Relaxed structures from a DFT study of Ga(NMe2)3 adsorbed on bare wurtzite ZnO(10-10)

They can include metastable forms and reference structures, such as a clean host or a free molecule. Learned potentials proposed many of the starting structures, and made any amorphous part.

A slab (C6GaH18N3O64Zn64), relaxed in r2SCAN+rVV10 with the first 64 atoms held:
156
Lattice="12.9027 0 0 0 10.3924 0 0 0 33" pbc="T T F"
O 1.611 1.972 5
O 4.837 1.972 5
O 8.062 1.972 5
O 11.288 1.972 5
O 1.611 7.168 5
O 4.837 7.168 5
O 8.062 7.168 5
O 11.288 7.168 5
Zn 1.607 0.163 5.344
Zn 4.833 0.163 5.344
Zn 8.059 0.163 5.344
Zn 11.284 0.163 5.344
Zn 1.607 5.359 5.344
Zn 4.833 5.359 5.344
Zn 8.059 5.359 5.344
Zn 11.284 5.359 5.344
Zn 3.224 2.578 5.815
Zn 6.45 2.578 5.815
Zn 9.675 2.578 5.815
Zn 12.901 2.578 5.815
Zn 3.224 7.774 5.815
Zn 6.45 7.774 5.815
Zn 9.675 7.774 5.815
Zn 12.901 7.774 5.815
O 3.22 4.541 5.964
O 6.446 4.541 5.964
O 9.671 4.541 5.964
O 12.897 4.541 5.964
O 3.22 9.737 5.964
O 6.446 9.737 5.964
O 9.671 9.737 5.964
O 12.897 9.737 5.964
O 0.003 1.941 7.765
O 3.228 1.941 7.765
O 6.454 1.941 7.765
O 9.68 1.941 7.765
O 0.003 7.137 7.765
O 3.228 7.137 7.765
O 6.454 7.137 7.765
O 9.68 7.137 7.765
Zn -0.001 5.179 7.878
Zn 3.225 5.179 7.878
Zn 6.45 5.179 7.878
Zn 9.676 5.179 7.878
Zn -0.001 10.376 7.878
Zn 3.225 10.376 7.878
Zn 6.45 10.376 7.878
Zn 9.676 10.376 7.878
Zn 1.616 2.556 8.675
Zn 4.841 2.556 8.675
Zn 8.067 2.556 8.675
Zn 11.293 2.556 8.675
Zn 1.616 7.752 8.675
Zn 4.841 7.752 8.675
Zn 8.067 7.752 8.675
Zn 11.293 7.752 8.675
O 1.612 4.53 8.758
O 4.838 4.53 8.758
O 8.064 4.53 8.758
O 11.289 4.53 8.758
O 1.612 9.726 8.758
O 4.838 9.726 8.758
O 8.064 9.726 8.758
O 11.289 9.726 8.758
O 1.614 1.925 10.546
O 4.814 1.94 10.577
O 8.062 1.932 10.558
O 11.304 1.943 10.571
Zn 1.611 5.178 10.608
Zn 4.857 5.168 10.619
Zn 8.085 5.165 10.635
Zn 11.302 5.164 10.631
O 1.62 7.141 10.558
O 4.801 7.143 10.579
O 8.061 7.138 10.568
O 11.309 7.136 10.562
Zn 1.613 10.349 10.637
Zn 8.061 10.347 10.643
Zn 4.828 10.355 10.646
Zn 11.29 10.358 10.642
Zn 6.441 2.587 11.427
Zn 9.678 2.584 11.425
Zn 6.431 7.773 11.441
Zn 9.691 7.776 11.437
Zn 0.034 2.546 11.481
Zn 3.185 2.543 11.503
O 0.019 4.516 11.522
O 3.224 4.512 11.471
O 6.469 4.546 11.53
Zn 0.029 7.809 11.467
Zn 3.186 7.809 11.514
O 6.446 9.732 11.549
O 9.694 4.544 11.555
O 9.677 9.736 11.552
O -0.001 9.766 11.561
O 3.219 9.764 11.575
O 6.458 1.934 13.34
O 9.657 1.947 13.345
Zn 3.337 5.237 13.286
O 12.892 7.147 13.322
O 0.06 1.95 13.39
O 3.11 1.935 13.422
Zn 12.901 5.201 13.373
O 6.418 7.145 13.366
O 9.688 7.141 13.359
O 3.184 7.179 13.412
Zn 6.474 5.174 13.474
Zn 9.716 5.176 13.498
Zn 0.057 10.345 13.52
Zn 3.14 10.325 13.542
Zn 6.45 10.361 13.492
Zn 9.67 10.37 13.497
Zn 4.791 2.658 13.927
Zn 11.302 2.7 13.924
Zn 8.048 2.785 13.953
Zn 8.056 7.94 13.95
Zn 4.808 7.998 14
Zn 11.307 7.994 13.95
O 4.841 4.486 14.167
O 1.71 4.703 14.242
O 11.349 4.527 14.28
O 8.089 4.593 14.323
O 8.06 9.749 14.315
O 4.821 9.816 14.327
O 11.295 9.804 14.323
Zn 1.577 2.683 14.372
Zn 1.54 7.736 14.446
O 1.589 9.64 14.391
H 4.61 6.321 15.621
H 12.052 6.032 15.726
Ga 1.986 4.969 16.092
N 1.093 6.744 16.235
H 12.207 3.585 16.269
H 12.11 7.724 16.334
N 1.357 3.086 16.377
C 12.535 6.712 16.432
H 12.535 1.867 16.622
H 5.67 5.492 16.735
C 4.695 5.994 16.663
H 2.032 1.138 16.849
C 12.866 2.898 16.808
H 3.279 2.406 16.919
N 3.606 5.112 17.002
C 2.234 2.177 17.134
H 2.754 7.648 17.191
H 1.258 8.59 17.248
H 4.732 6.886 17.314
C 1.674 7.579 17.305
H 12.282 6.371 17.445
H 12.755 3.086 17.884
H 2.079 2.268 18.215
H 1.456 7.172 18.3
C 3.571 4.869 18.428
H 2.674 4.314 18.716
H 4.44 4.281 18.762
H 3.576 5.805 19.013

A slab (C6GaH18N3O64Zn64), relaxed in r2SCAN+rVV10 with the first 64 atoms held:
156
Lattice="12.9027 0 0 0 10.3924 0 0 0 33" pbc="T T F"
O 1.611 1.972 5
O 4.837 1.972 5
O 8.062 1.972 5
O 11.288 1.972 5
O 1.611 7.168 5
O 4.837 7.168 5
O 8.062 7.168 5
O 11.288 7.168 5
Zn 1.607 0.163 5.344
Zn 4.833 0.163 5.344
Zn 8.059 0.163 5.344
Zn 11.284 0.163 5.344
Zn 1.607 5.359 5.344
Zn 4.833 5.359 5.344
Zn 8.059 5.359 5.344
Zn 11.284 5.359 5.344
Zn 3.224 2.578 5.815
Zn 6.45 2.578 5.815
Zn 9.675 2.578 5.815
Zn 12.901 2.578 5.815
Zn 3.224 7.774 5.815
Zn 6.45 7.774 5.815
Zn 9.675 7.774 5.815
Zn 12.901 7.774 5.815
O 3.22 4.541 5.964
O 6.446 4.541 5.964
O 9.671 4.541 5.964
O 12.897 4.541 5.964
O 3.22 9.737 5.964
O 6.446 9.737 5.964
O 9.671 9.737 5.964
O 12.897 9.737 5.964
O 0.003 1.941 7.765
O 3.228 1.941 7.765
O 6.454 1.941 7.765
O 9.68 1.941 7.765
O 0.003 7.137 7.765
O 3.228 7.137 7.765
O 6.454 7.137 7.765
O 9.68 7.137 7.765
Zn -0.001 5.179 7.878
Zn 3.225 5.179 7.878
Zn 6.45 5.179 7.878
Zn 9.676 5.179 7.878
Zn -0.001 10.376 7.878
Zn 3.225 10.376 7.878
Zn 6.45 10.376 7.878
Zn 9.676 10.376 7.878
Zn 1.616 2.556 8.675
Zn 4.841 2.556 8.675
Zn 8.067 2.556 8.675
Zn 11.293 2.556 8.675
Zn 1.616 7.752 8.675
Zn 4.841 7.752 8.675
Zn 8.067 7.752 8.675
Zn 11.293 7.752 8.675
O 1.612 4.53 8.758
O 4.838 4.53 8.758
O 8.064 4.53 8.758
O 11.289 4.53 8.758
O 1.612 9.726 8.758
O 4.838 9.726 8.758
O 8.064 9.726 8.758
O 11.289 9.726 8.758
O 11.291 1.923 10.545
O 1.588 1.939 10.576
O 4.834 1.931 10.558
O 8.076 1.942 10.57
Zn 1.631 5.168 10.619
Zn 4.857 5.164 10.636
Zn 8.075 5.163 10.631
Zn 11.288 5.177 10.608
O 1.574 7.142 10.579
O 4.833 7.138 10.568
O 8.082 7.135 10.562
O 11.297 7.141 10.558
Zn 4.833 10.346 10.643
Zn 11.29 10.347 10.637
Zn 1.601 10.353 10.646
Zn 8.064 10.357 10.642
Zn 3.214 2.585 11.428
Zn 6.451 2.583 11.425
Zn 3.203 7.772 11.443
Zn 6.463 7.775 11.436
Zn 9.71 2.544 11.478
Zn 12.862 2.542 11.502
O 3.242 4.545 11.531
O 9.695 4.514 11.52
O 12.9 4.511 11.472
Zn 9.705 7.807 11.467
Zn 12.862 7.807 11.516
O 6.467 4.543 11.554
O 3.219 9.731 11.55
O 6.45 9.734 11.551
O 9.675 9.763 11.56
O 12.895 9.762 11.576
O 3.23 1.933 13.341
O 6.428 1.944 13.344
Zn 0.109 5.234 13.288
O 9.664 7.144 13.321
O 9.733 1.944 13.385
O 12.787 1.931 13.42
Zn 9.674 5.199 13.371
O 3.19 7.143 13.368
O 6.46 7.138 13.358
O 12.86 7.176 13.415
Zn 3.248 5.172 13.475
Zn 6.489 5.174 13.496
Zn 9.732 10.34 13.519
Zn 12.815 10.322 13.543
Zn 3.221 10.359 13.494
Zn 6.442 10.367 13.496
Zn 1.563 2.657 13.929
Zn 8.074 2.696 13.92
Zn 8.079 7.991 13.949
Zn 4.82 2.783 13.954
Zn 4.829 7.938 13.951
Zn 1.58 7.995 14.004
O 1.614 4.486 14.169
O 11.384 4.696 14.242
O 8.121 4.522 14.276
O 4.863 4.591 14.323
O 4.833 9.747 14.315
O 1.594 9.812 14.329
O 8.067 9.802 14.322
Zn 11.251 2.676 14.365
Zn 11.214 7.732 14.45
O 11.264 9.636 14.392
H 1.403 6.279 15.646
H 8.819 6.01 15.724
Ga 11.652 4.956 16.093
N 10.761 6.733 16.233
H 8.971 3.572 16.269
H 8.871 7.707 16.32
N 11.023 3.07 16.37
C 9.3 6.696 16.427
H 9.298 1.849 16.602
C 1.458 5.968 16.694
H 11.698 1.116 16.82
C 9.63 2.879 16.799
H 2.432 5.468 16.803
H 0.043 2.384 16.905
N 0.363 5.087 17.015
C 11.9 2.152 17.116
H 12.416 7.64 17.197
H 1.478 6.869 17.334
C 11.336 7.564 17.309
H 10.915 8.574 17.256
H 9.046 6.36 17.441
H 9.52 3.055 17.878
H 11.746 2.23 18.199
H 11.117 7.151 18.301
C 0.307 4.839 18.439
H 12.311 4.279 18.712
H 1.173 4.252 18.783
H 0.3 5.772 19.029
